Relaxed crystal structures

Li4Sr3P4 (Immm), relaxed in r2SCAN+rVV10:
{"group": "Immm", "cell": {"a": 4.394, "b": 6.769, "c": 14.602}, "sites": [["Li", "8l", 0, 0.3046, 0.3233], ["Sr", "2a", 0, 0, 0], ["Sr", "4j", 0.5, 0, 0.3693], ["P", "4h", 0, 0.1677, 0.5], ["P", "4i", 0, 0, 0.2117]]}

Ba8P5H (I-4), relaxed in r2SCAN+rVV10:
{"group": "I-4", "cell": {"a": 9.679, "c": 9.707}, "sites": [["Ba", "8g", 0.0679, 0.3132, 0.9336], ["Ba", "8g", 0.0727, 0.1783, 0.3065], ["P", "2a", 0, 0, 0], ["P", "8g", 0.1279, 0.2461, 0.6234], ["H", "2c", 0, 0.5, 0.25]]}
